Relaxed structures from a DFT study of these cases:
- an O vacancy with added N near the interface of amorphous Al2O3 on amorphous InGaZn4O7
- an O vacancy near the interface of amorphous Al2O3 on amorphous InGaZn4O7

They can include metastable forms and reference structures, such as a clean host or a free molecule. Learned potentials proposed many of the starting structures, and made any amorphous part.

A periodic cell (Al52Ga11In11NO154Zn44, charge +3), relaxed in r2SCAN:
273
Lattice="11 0 0 0 11 0 0 0 25.5228" pbc="T T T"
O 2.19 0.334 0.014
Al 3.632 1.363 0.064
Zn 3.601 4.377 0.077
O 5.559 3.897 0.183
O 8.598 7.747 0.187
Zn 0.576 1.32 0.291
Zn 2.274 7.003 0.446
Zn 5.111 8.65 0.426
Ga 6.643 0.493 0.531
Al 10.755 4.568 0.454
Zn 10.544 7.9 0.489
O 7.019 9.724 0.602
In 7.583 5.804 0.705
O 3.229 8.857 0.813
Zn 8.623 2.302 1.433
O 6.036 7.194 1.438
O 3.014 5.587 1.452
O 3.947 1.903 1.716
O 10.417 1.553 1.874
O 6.876 1.36 2.131
O 7.767 3.967 2.099
O 0.909 7.6 2.093
In 7.768 8.433 2.141
O 10.895 4.473 2.23
In 5.715 3.181 2.287
Zn 4.493 6.503 2.384
Zn 1.403 5.701 2.623
O 8.72 6.579 2.571
Zn 2.389 8.905 2.666
Zn 10.725 10.878 2.812
O 9.561 9.336 2.964
O 1.68 10.68 3.041
Ga 3.061 0.946 3.055
Zn 0.347 2.748 3.213
O 4.902 4.863 3.324
Zn 10.508 7.658 3.522
O 3.817 7.886 3.617
In 8.966 4.798 3.655
O 6.97 9.556 3.668
Zn 6.336 0.571 3.828
O 2.17 2.405 3.849
O 4.423 10.948 3.778
O 5.439 2.47 4.407
Zn 5.26 8.957 4.434
O 1.983 5.441 4.473
In 3.461 3.827 4.647
Ga 8.674 9.99 4.613
O 10.205 3.338 4.747
O 10.307 0.137 4.8
Zn 5.754 5.767 4.824
O 0.967 8.356 4.819
O 9.979 6.297 5.043
Zn 2.642 7.271 5.07
Zn 1.065 10.307 5.201
O 7.68 0.418 5.336
O 7.575 5.009 5.275
Zn 4.354 0.585 5.639
O 6.378 7.391 5.563
In 0.395 4.814 5.751
O 8.945 8.63 5.83
Zn 9.436 1.574 5.852
Ga 8.151 6.853 5.899
O 2.499 0.273 6.14
In 6.462 3.249 6.146
O 4.669 4.66 6.078
O 5.021 9.766 6.203
In 10.799 7.942 6.567
O 1.839 3.584 6.688
O 3.312 7.697 6.815
Zn 1.521 1.67 6.893
Zn 6.652 10.76 6.869
O 5.442 1.448 7.057
O 8.195 2.433 7.099
Zn 5.381 8.127 7.213
Zn 2.931 9.605 7.31
O 0.601 6.157 7.434
O 0.855 9.491 7.397
O 10.741 1.484 7.544
O 8.729 6.833 7.723
Zn 4.692 5.096 7.947
O 6.251 3.999 8.209
Zn 2.381 6.793 8.191
Zn 9.694 2.832 8.435
O 6.754 9.566 8.384
Zn 4.2 1.164 8.514
Ga 1.962 3.815 8.538
O 5.6 6.733 8.522
Zn 0.083 10.823 8.531
Zn 6.933 2.239 8.671
Zn 7.305 5.602 8.744
Zn 10.288 5.692 8.903
O 3.837 10.294 8.912
O 2.593 2.131 8.952
O 3.133 5.103 9.102
In 8.318 8.424 9.115
O 8.826 4.441 9.2
O 0.432 3.994 9.506
O 9.518 10.073 9.572
O 2.39 7.684 9.845
O 5.662 1.339 9.893
O 8.566 1.993 10.007
Zn 5.673 10.191 9.987
O 1.113 10.94 10.202
O 10.405 7.075 10.258
O 7.525 6.993 10.415
Zn 5.536 7.261 10.37
In 2.82 9.6 10.648
Ga 8.525 0.29 10.65
In 2.058 1.673 10.942
Ga 8.409 3.677 10.872
Ga 1.065 7.222 10.98
Zn 3.491 5.136 11.06
O 4.754 8.842 11.18
Zn 10.74 9.864 11.232
Ga 5.407 2.411 11.327
O 6.63 3.806 11.302
O 7.166 10.303 11.262
Zn 0.381 4.348 11.463
O 3.751 3.237 11.643
Zn 8.96 6.828 11.747
O 9.533 4.817 11.8
O 3.303 0.304 11.887
O 1.719 5.749 12.014
O 4.894 6.132 11.956
O 1.15 8.774 11.97
O 9.656 0.226 12.124
O 0.657 2.558 12.22
Zn 6.368 5.165 12.683
O 9.35 8.52 12.653
Zn 4.804 7.933 12.905
O 5.56 1.539 13.038
Ga 10.128 1.716 13.03
Zn 7.811 9.664 12.962
O 8.499 2.623 13.079
Al 4.005 0.636 13.435
O 7.874 6.03 13.569
Zn 10.998 8.607 13.594
Zn 4.188 3.428 13.706
Zn 9.123 4.549 13.706
O 3.058 7.71 13.719
Al 2.142 6.199 13.775
O 6.393 8.469 14.019
Ga 7.054 2.058 14.11
Zn 1.407 2.659 14.22
O 3.167 1.864 14.323
O 6.191 3.872 14.287
O 10.732 3.982 14.444
O 2.772 4.636 14.374
O 0.625 6.838 14.435
O 4.17 10.119 14.383
O 7.163 10.913 14.529
O 10.928 1.289 14.571
O 1.096 9.758 14.733
Al 7.453 7.234 14.797
Al 2.724 9.076 14.775
Al 5.79 9.866 15.177
O 9.037 7.702 15.529
Al 0.121 10.943 15.65
Al 10.662 6.996 15.838
O 7.782 1.951 15.887
Al 6.197 4.612 15.949
O 3.317 6.34 16.039
O 6.349 6.403 15.959
Al 8.009 0.207 16.102
O 9.49 10.266 16.073
Al 10.835 3.907 16.152
Al 3.047 4.412 16.195
O 1.556 3.345 16.311
O 4.689 3.57 16.295
N 3.892 7.761 16.454
O 2.733 8.612 16.51
O 5.356 0.283 16.562
O 6.601 9.076 16.602
O 10.318 5.527 16.71
O 7.635 4.369 16.983
O 0.788 0.593 17.067
Al 4.878 1.928 17.146
O 0.03 8.178 17.122
Al 9.239 8.736 17.118
O 9.931 3.011 17.308
Al 1.598 1.999 17.532
Al 8.057 2.65 17.553
Al 6.365 7.52 17.589
Al 8.812 5.518 17.674
Al 3.645 6.4 17.829
O 7.66 0.135 17.858
O 3.296 1.576 17.902
O 8.153 7.167 17.861
O 3.066 4.728 17.979
Al 6.045 10.338 18.008
Al 1.535 8.606 18.054
O 6.229 2.527 18.195
O 5.303 6.298 18.467
O 2.425 7.241 18.691
O 9.345 9.499 18.741
O 2.143 10.066 18.83
O 5.722 8.784 18.898
O 1.15 2.928 18.972
O 8.814 2.001 19.127
Al 3.302 0.351 19.235
Al 10.273 3.104 19.152
O 9.239 4.693 19.204
Al 8.909 0.209 19.291
O 5.085 0.205 19.357
Al 2.543 4.127 19.557
Al 5.829 3.11 19.788
O 0.622 8.423 19.96
O 4.03 3.145 20.102
O 1.179 5.277 20.113
Al 9.854 8.486 20.05
O 6.624 4.696 20.216
Al 5.327 5.916 20.21
O 10.637 0.314 20.288
Al 2.066 6.933 20.404
Al 1.114 10.189 20.421
Al 8.297 5.391 20.508
O 8.974 7.046 20.453
O 3.641 5.62 20.628
Al 4.984 8.664 20.552
O 7.738 10.822 20.601
O 2.419 0.454 20.773
Al 6.099 0.369 20.957
O 10.549 3.078 20.98
O 3.258 8.345 20.993
O 5.953 2.102 21.207
O 5.883 7.237 21.205
Al 0.659 4.343 21.494
Al 10.734 1.459 21.71
O 9.535 9.158 21.665
O 5.272 9.974 21.661
Al 4.25 2.665 21.883
O 2.302 3.735 22.032
O 8.594 5.517 22.229
O 1.845 6.62 22.171
Al 9.031 7.33 22.259
O 0.954 10.05 22.326
Al 8.419 10.476 22.254
O 9.225 1.14 22.545
Al 2.356 0.33 22.57
Al 3.346 5.347 22.559
O 3.982 1.138 22.738
O 4.785 4.125 22.805
Al 2.977 8.095 22.788
O 1.075 1.636 22.942
O 6.827 0.312 22.999
O 10.927 4.689 23.08
Al 5.976 7.272 23.145
O 7.636 7.958 23.05
O 4.228 6.857 23.155
O 10.49 7.47 23.269
O 7.612 3.386 23.444
Al 10.651 9.299 23.405
Al 5.061 10.557 23.415
Al 9.099 4.48 23.512
O 3.244 9.862 23.503
Al 7.887 1.649 23.578
Al 0.878 6.347 23.731
Al 1.658 3.278 23.823
O 8.995 9.945 23.909
Al 6.088 4.237 24.028
O 2.334 5.086 24.103
O 5.744 8.887 24.122
O 6.556 5.906 24.229
O 1.968 7.856 24.265
Al 7.733 8.9 24.603
O 3.091 2.738 24.718
O 5.051 0.415 25.099
O 0.324 9.532 25.101
Al 2.142 9.583 25.055
O 0.478 3.154 25.211
O 8.022 1.454 25.296
O 9.134 4.673 25.257
O 0.375 6.133 25.471

A periodic cell (Al52Ga11In11NO154Zn44, charge +3), relaxed in r2SCAN:
273
Lattice="11 0 0 0 11 0 0 0 25.5228" pbc="T T T"
Al 3.619 1.352 0.044
O 5.538 3.826 0.179
Zn 3.585 4.303 0.195
O 8.595 7.746 0.209
Zn 0.57 1.302 0.315
Zn 2.253 6.975 0.424
Zn 5.1 8.647 0.422
Ga 6.641 0.49 0.534
Al 10.748 4.576 0.479
Zn 10.535 7.898 0.517
O 7.011 9.721 0.611
In 7.595 5.806 0.71
O 3.207 8.823 0.793
O 6.026 7.188 1.441
Zn 8.623 2.297 1.454
O 2.993 5.587 1.479
O 3.921 1.898 1.704
O 10.41 1.543 1.894
O 6.869 1.351 2.14
O 7.76 3.966 2.099
O 0.889 7.591 2.103
In 7.748 8.427 2.149
In 5.713 3.165 2.291
O 10.88 4.48 2.252
Zn 4.483 6.505 2.386
Zn 1.387 5.712 2.647
O 8.711 6.577 2.589
Zn 2.37 8.895 2.649
Zn 10.711 10.862 2.822
Ga 3.039 0.938 3.042
O 9.538 9.329 2.969
O 1.664 10.668 3.023
Zn 0.334 2.743 3.222
O 4.891 4.853 3.313
Zn 10.482 7.649 3.531
O 3.79 7.88 3.616
In 8.953 4.791 3.664
O 6.943 9.542 3.675
Zn 6.314 0.552 3.822
O 2.155 2.398 3.843
O 4.4 10.94 3.765
O 5.414 2.46 4.399
Zn 5.229 8.951 4.432
O 1.967 5.433 4.489
In 3.445 3.821 4.637
Ga 8.651 9.978 4.615
O 10.287 0.12 4.807
O 10.184 3.324 4.753
Zn 5.734 5.766 4.811
O 0.935 8.337 4.827
O 9.961 6.28 5.061
Zn 2.617 7.268 5.074
Zn 1.033 10.282 5.22
O 7.658 0.41 5.326
O 7.552 5.004 5.271
Zn 4.319 0.588 5.622
O 6.349 7.384 5.567
Zn 9.415 1.565 5.834
In 0.376 4.802 5.761
O 8.92 8.616 5.828
Ga 8.121 6.843 5.906
O 2.469 0.265 6.133
In 6.438 3.246 6.132
O 4.654 4.655 6.065
O 4.979 9.768 6.194
In 10.764 7.912 6.579
O 1.816 3.573 6.689
O 3.293 7.69 6.818
Zn 1.504 1.658 6.915
Zn 6.616 10.766 6.851
O 5.407 1.451 7.04
O 8.163 2.411 7.078
Zn 5.359 8.133 7.213
Zn 2.918 9.603 7.295
O 0.836 9.465 7.386
O 10.715 1.461 7.544
O 0.587 6.138 7.455
O 8.713 6.83 7.723
Zn 4.7 5.119 7.922
O 6.25 4.005 8.193
Zn 2.359 6.804 8.2
Zn 9.654 2.797 8.405
O 6.698 9.569 8.362
Zn 4.181 1.153 8.506
Ga 1.964 3.825 8.531
O 5.593 6.745 8.526
Zn 0.029 10.781 8.51
Zn 6.908 2.232 8.651
Zn 7.309 5.585 8.754
O 2.56 2.113 8.913
Zn 10.312 5.664 8.944
O 3.8 10.288 8.912
O 3.143 5.11 9.072
In 8.243 8.415 9.097
O 8.852 4.412 9.17
O 9.475 10.035 9.543
O 0.483 3.984 9.569
O 5.636 1.353 9.872
O 2.388 7.649 9.88
O 8.536 1.964 9.989
Zn 5.62 10.192 9.98
O 1.045 10.875 10.187
O 10.412 7.035 10.305
O 7.51 6.955 10.393
Zn 5.525 7.261 10.381
Ga 8.48 0.252 10.62
In 2.781 9.598 10.65
Ga 8.42 3.655 10.847
In 1.94 1.65 10.86
Zn 3.508 5.187 11.013
Ga 1.065 7.198 11.021
O 6.644 3.846 11.245
O 4.708 8.835 11.184
Zn 10.67 9.782 11.234
O 7.131 10.242 11.217
Ga 5.403 2.468 11.281
Zn 0.408 4.33 11.522
O 3.763 3.316 11.621
Zn 8.931 6.799 11.743
O 3.247 0.371 11.814
O 9.551 4.761 11.787
O 4.9 6.134 11.979
O 1.131 8.748 12.013
O 9.61 0.194 12.084
O 1.754 5.735 12.07
O 0.603 2.496 12.209
O 9.262 8.54 12.603
Zn 6.387 5.144 12.688
O 5.563 1.569 12.948
Zn 4.793 7.932 12.913
Ga 10.049 1.667 13.005
Zn 7.693 9.681 12.989
O 8.459 2.605 13.107
Al 4.003 0.746 13.332
O 7.928 6.02 13.49
Zn 4.192 3.581 13.615
Zn 10.865 8.569 13.605
Zn 9.148 4.497 13.696
Al 2.157 6.263 13.784
O 3.092 7.747 13.839
Ga 7.024 1.95 14.129
O 6.327 8.42 14.063
O 3.174 2.018 14.216
Zn 1.328 2.484 14.19
O 4.088 10.24 14.239
O 6.185 3.838 14.278
O 10.814 3.997 14.412
O 0.644 6.846 14.457
O 7.018 10.883 14.49
O 10.823 1.268 14.57
O 3.05 4.958 14.599
Al 2.634 9.239 14.646
Al 7.496 7.21 14.737
O 0.955 9.769 14.672
Al 5.572 9.773 15.263
O 9.078 7.696 15.459
Al 10.96 10.909 15.648
O 7.735 1.848 15.919
O 6.498 6.288 15.876
Al 10.678 7.011 15.86
Al 6.27 4.529 15.954
Al 10.897 3.901 16.125
O 9.346 10.278 16.096
Al 7.736 0.062 16.179
O 1.601 3.206 16.228
Al 3.121 4.146 16.159
O 4.767 3.455 16.356
O 2.826 9.064 16.405
O 5.482 0.286 16.547
O 6.816 9.088 16.606
O 10.375 5.514 16.706
N 4.27 8.971 16.661
O 4.528 7.58 16.87
O 0.796 0.493 17.012
O 7.711 4.282 16.976
O 0.054 8.266 17.056
Al 9.132 8.728 17.102
Al 4.971 1.85 17.228
O 10.003 2.978 17.266
Al 1.606 1.892 17.494
Al 8.115 2.571 17.536
Al 6.371 7.412 17.489
O 3.015 4.952 17.697
Al 8.85 5.478 17.654
O 8.212 7.129 17.8
Al 1.626 8.788 17.784
O 3.32 1.51 17.896
O 7.567 0.079 17.981
Al 5.958 10.172 18.022
Al 3.805 6.49 18.156
O 6.287 2.49 18.267
O 5.572 6.057 18.421
O 2.369 7.405 18.549
O 9.37 9.464 18.752
O 1.229 2.972 18.855
O 2.037 10.085 18.88
O 5.813 8.642 18.987
O 8.906 1.952 19.088
Al 10.336 3.089 19.107
O 9.297 4.666 19.19
O 5.033 0.098 19.348
Al 8.88 0.161 19.289
Al 3.265 0.295 19.258
Al 2.575 4.259 19.333
Al 5.846 3.136 19.812
O 4.033 3.314 20.038
O 1.232 5.286 20.052
O 3.678 5.865 20.055
Al 9.863 8.459 20.073
Al 5.458 5.894 20.174
O 0.616 8.352 20.205
O 10.635 0.278 20.328
O 6.708 4.639 20.333
Al 2.023 7.036 20.318
Al 8.378 5.341 20.52
O 8.952 7.026 20.455
Al 1.088 10.145 20.486
Al 5.027 8.624 20.6
O 7.733 10.858 20.64
O 2.417 0.44 20.809
Al 6.067 0.353 20.906
O 10.663 3.065 20.924
O 3.272 8.364 21.003
O 5.828 2.068 21.184
O 5.875 7.176 21.28
Al 0.771 4.338 21.456
Al 10.744 1.457 21.705
O 9.488 9.147 21.683
O 5.298 9.966 21.683
Al 4.151 2.711 21.861
O 2.402 3.759 22.082
O 1.944 6.506 22.138
O 8.681 5.484 22.24
Al 9.034 7.314 22.258
Al 8.418 10.499 22.269
O 0.935 10.089 22.397
Al 2.348 0.347 22.607
O 9.238 1.166 22.566
O 3.952 1.176 22.775
O 4.791 4.159 22.798
Al 3.336 5.326 22.781
Al 3.002 8.084 22.778
O 1.073 1.678 22.945
O 6.833 0.319 23.049
O 0.004 4.616 23.071
O 7.657 7.892 23.107
O 4.235 6.84 23.204
Al 5.995 7.235 23.185
O 10.516 7.453 23.232
Al 10.637 9.287 23.417
Al 5.074 10.565 23.42
O 7.621 3.376 23.451
Al 9.141 4.436 23.52
O 3.261 9.848 23.503
Al 7.897 1.644 23.608
Al 0.877 6.341 23.716
Al 1.6 3.283 23.857
O 8.989 9.943 23.924
Al 6.092 4.206 24.042
O 5.757 8.872 24.127
O 2.303 5.086 24.217
O 1.958 7.84 24.221
O 6.546 5.87 24.274
Al 7.73 8.893 24.615
O 3.047 2.744 24.744
Al 2.133 9.563 25.032
O 5.043 0.4 25.113
O 0.317 9.498 25.118
O 8.032 1.453 25.323
O 0.444 3.141 25.255
O 9.14 4.667 25.257
O 2.176 0.32 25.5
O 0.35 6.14 25.464

A periodic cell (Al52Ga11In11NO154Zn44, charge +1, net moment 2 μB), relaxed in r2SCAN:
273
Lattice="11 0 0 0 11 0 0 0 25.5228" pbc="T T T"
O 2.174 0.319 0.012
Al 3.615 1.35 0.059
Zn 3.557 4.382 0.055
Zn 0.547 1.323 0.212
O 5.51 3.885 0.18
O 8.561 7.754 0.182
Al 10.676 4.571 0.355
Zn 2.25 6.963 0.385
Zn 10.516 7.903 0.441
Zn 5.088 8.638 0.4
Ga 6.641 0.5 0.519
O 7.001 9.729 0.593
In 7.562 5.817 0.676
O 3.206 8.839 0.799
Zn 8.618 2.303 1.424
O 2.991 5.593 1.448
O 6.016 7.197 1.44
O 3.952 1.876 1.714
O 10.42 1.551 1.843
O 6.874 1.364 2.127
O 7.76 3.979 2.071
O 10.848 4.464 2.147
O 0.875 7.6 2.087
In 7.749 8.452 2.134
In 5.702 3.189 2.278
Zn 4.465 6.511 2.381
Zn 1.349 5.694 2.578
O 8.701 6.599 2.573
Zn 2.363 8.892 2.636
Zn 10.72 10.893 2.808
O 9.544 9.359 2.974
Ga 3.056 0.947 3.059
O 1.677 10.676 3.055
Zn 0.337 2.77 3.171
O 4.882 4.872 3.324
Zn 10.487 7.671 3.517
In 8.95 4.812 3.639
O 3.808 7.905 3.617
O 6.961 9.577 3.675
Zn 6.33 0.605 3.846
O 2.161 2.424 3.817
O 4.415 10.972 3.818
O 5.47 2.495 4.403
O 1.956 5.458 4.442
Zn 5.255 8.969 4.446
Ga 8.663 10.009 4.623
O 10.208 3.364 4.716
In 3.438 3.841 4.656
O 10.302 0.161 4.807
Zn 5.75 5.764 4.824
O 0.95 8.382 4.826
O 9.959 6.314 5.042
Zn 2.623 7.288 5.062
Zn 1.067 10.334 5.189
O 7.57 5.01 5.272
O 7.681 0.439 5.362
O 6.373 7.388 5.574
Zn 4.344 0.574 5.684
In 0.386 4.827 5.743
O 8.933 8.648 5.844
Zn 9.444 1.577 5.908
Ga 8.147 6.856 5.915
O 4.655 4.671 6.083
O 2.487 0.27 6.167
In 6.465 3.251 6.172
O 5.056 9.773 6.219
In 10.794 7.977 6.574
O 1.852 3.579 6.651
O 3.301 7.721 6.808
Zn 6.662 10.791 6.913
Zn 1.521 1.658 6.969
O 5.437 1.467 7.065
O 8.219 2.481 7.136
Zn 5.393 8.15 7.236
O 0.592 6.183 7.411
O 0.836 9.514 7.444
Zn 2.904 9.613 7.364
O 10.733 1.489 7.593
O 8.718 6.848 7.743
Zn 4.692 5.135 7.949
O 6.248 4.04 8.21
Zn 2.37 6.802 8.181
O 6.788 9.598 8.426
Zn 9.704 2.87 8.522
Ga 1.984 3.828 8.503
O 5.59 6.763 8.549
Zn 4.243 1.198 8.569
Zn 0.093 10.843 8.619
Zn 6.986 2.337 8.763
Zn 7.294 5.623 8.845
O 2.594 2.144 8.944
Zn 10.214 5.728 8.87
O 3.882 10.311 8.924
O 3.123 5.127 9.106
In 8.383 8.485 9.153
O 8.787 4.467 9.345
O 0.387 4.028 9.357
O 9.553 10.136 9.678
O 2.365 7.765 9.795
O 5.692 1.397 9.943
Zn 5.708 10.225 10.049
O 8.56 2.037 10.061
O 10.379 7.166 10.181
O 1.183 10.987 10.264
O 7.525 7.075 10.437
Zn 5.536 7.306 10.395
In 2.861 9.627 10.673
Ga 8.558 0.355 10.774
Ga 1.034 7.303 10.923
In 2.162 1.713 11.011
Ga 8.418 3.682 11.081
Zn 3.527 5.121 11.094
Zn 0.372 4.386 11.292
O 4.763 8.851 11.258
O 7.194 10.323 11.319
Ga 5.428 2.465 11.397
O 6.602 3.909 11.352
Zn 10.809 10.023 11.395
O 3.741 3.231 11.627
Zn 8.976 6.941 11.736
O 3.48 0.319 11.841
O 9.603 4.953 11.828
O 1.69 5.784 11.903
O 4.923 6.152 11.944
O 1.177 8.787 12.003
O 0.704 2.685 12.142
O 9.731 0.4 12.187
O 9.394 8.609 12.687
Zn 6.463 5.322 12.752
O 8.461 2.685 12.892
Zn 4.757 7.864 12.98
Zn 7.767 9.61 13.013
O 5.642 1.61 13.129
Ga 10.172 1.96 13.104
Al 4.111 0.553 13.444
O 8.006 6.208 13.631
Al 1.977 6.093 13.694
Zn 0.036 8.577 13.656
Zn 9.585 5.148 13.781
Zn 4.236 3.355 13.926
O 3.003 7.514 13.855
Ga 7.083 2.445 14.095
O 6.342 8.303 14.137
Zn 1.521 2.718 14.18
O 0.309 6.642 14.247
O 3.175 1.738 14.253
O 6.136 4.094 14.311
O 2.639 4.55 14.289
O 0.216 1.21 14.364
O 10.55 3.694 14.407
O 4.213 9.986 14.361
O 7.204 10.633 14.596
O 1.231 9.605 14.824
Al 2.845 8.893 14.938
Al 7.599 7.306 14.979
Al 5.795 9.754 15.267
Al 0.363 10.99 15.537
O 7.775 1.916 15.738
O 9.159 7.794 15.825
O 9.692 10.434 15.937
Al 8.117 0.216 15.954
Al 5.89 4.769 16.048
Al 10.894 6.825 16.024
O 4.555 3.249 16.125
Al 10.712 3.774 16.137
O 4.351 5.714 16.052
Al 3.018 4.415 16.185
O 1.476 3.302 16.284
N 1.643 6 16.33
O 6.881 6.364 16.267
O 9.967 5.392 16.526
O 5.314 0.151 16.561
O 3.13 8.332 16.577
O 6.449 8.918 16.715
O 0.894 0.553 17.033
O 7.336 4.12 16.998
Al 9.708 9.03 17.003
Al 4.808 1.788 17.09
O 0.288 8.247 17.102
O 9.829 2.826 17.259
Al 1.592 2.009 17.546
Al 7.924 2.496 17.546
Al 8.45 5.369 17.534
Al 3.572 6.464 17.501
O 7.741 0.093 17.714
Al 6.438 7.493 17.845
O 3.265 1.54 17.935
Al 1.892 8.628 17.852
O 3.12 4.695 17.985
Al 6.094 10.286 17.999
O 6.124 2.32 18.202
O 5.059 6.565 18.487
O 7.785 6.626 18.603
O 2.431 7.182 18.652
O 9.421 9.45 18.693
O 2.222 10.035 18.823
O 1.074 2.944 18.944
O 8.742 1.933 19.146
Al 10.169 3.085 19.122
O 9.153 4.588 19.074
O 5.967 8.845 19.082
O 5.085 0.147 19.345
Al 8.932 0.173 19.277
Al 3.325 0.348 19.253
Al 2.507 4.168 19.543
Al 5.734 3.084 19.727
O 3.937 3.082 20.131
O 6.457 4.677 20.064
O 1.126 5.3 20.08
Al 5.202 5.916 20.13
O 0.719 8.42 20.117
Al 9.986 8.505 20.07
Al 8.196 5.622 20.17
O 10.664 0.27 20.259
Al 2.008 6.958 20.36
Al 1.173 10.149 20.42
O 9.363 6.979 20.489
Al 5.027 8.642 20.583
O 7.739 10.8 20.568
O 3.569 5.566 20.658
O 2.438 0.419 20.789
Al 6.095 0.343 20.897
O 10.506 3.048 20.959
O 3.296 8.33 20.987
O 5.919 2.071 21.164
O 5.855 7.165 21.207
Al 0.544 4.382 21.441
Al 10.732 1.442 21.679
O 9.514 9.189 21.65
O 5.284 9.976 21.678
Al 4.279 2.619 21.868
O 2.16 3.773 22.048
O 8.356 5.55 22.038
O 1.818 6.644 22.158
Al 9.026 7.297 22.209
Al 8.395 10.479 22.241
O 0.944 10.062 22.354
O 9.223 1.126 22.527
Al 3.274 5.33 22.53
Al 2.344 0.313 22.583
O 3.96 1.135 22.775
O 4.707 4.08 22.829
Al 2.964 8.069 22.769
O 1.062 1.611 22.937
O 6.826 0.319 23.003
O 10.767 4.826 22.983
O 7.628 7.943 23.02
Al 5.968 7.222 23.105
O 4.203 6.826 23.172
O 10.43 7.5 23.298
O 7.541 3.378 23.408
Al 8.938 4.582 23.357
Al 10.614 9.316 23.388
Al 5.059 10.557 23.407
O 3.245 9.845 23.504
Al 7.891 1.659 23.559
Al 0.808 6.356 23.682
Al 1.638 3.256 23.781
O 8.96 9.95 23.907
Al 6.032 4.217 24.017
O 2.269 5.085 24.104
O 5.747 8.866 24.112
O 6.532 5.879 24.222
O 1.932 7.863 24.249
Al 7.699 8.89 24.571
O 3.021 2.73 24.756
Al 2.118 9.57 25.034
O 5.042 0.411 25.099
O 0.388 3.151 25.113
O 9.064 4.726 25.14
O 0.294 9.548 25.099
O 8.014 1.473 25.285
O 0.336 6.14 25.446
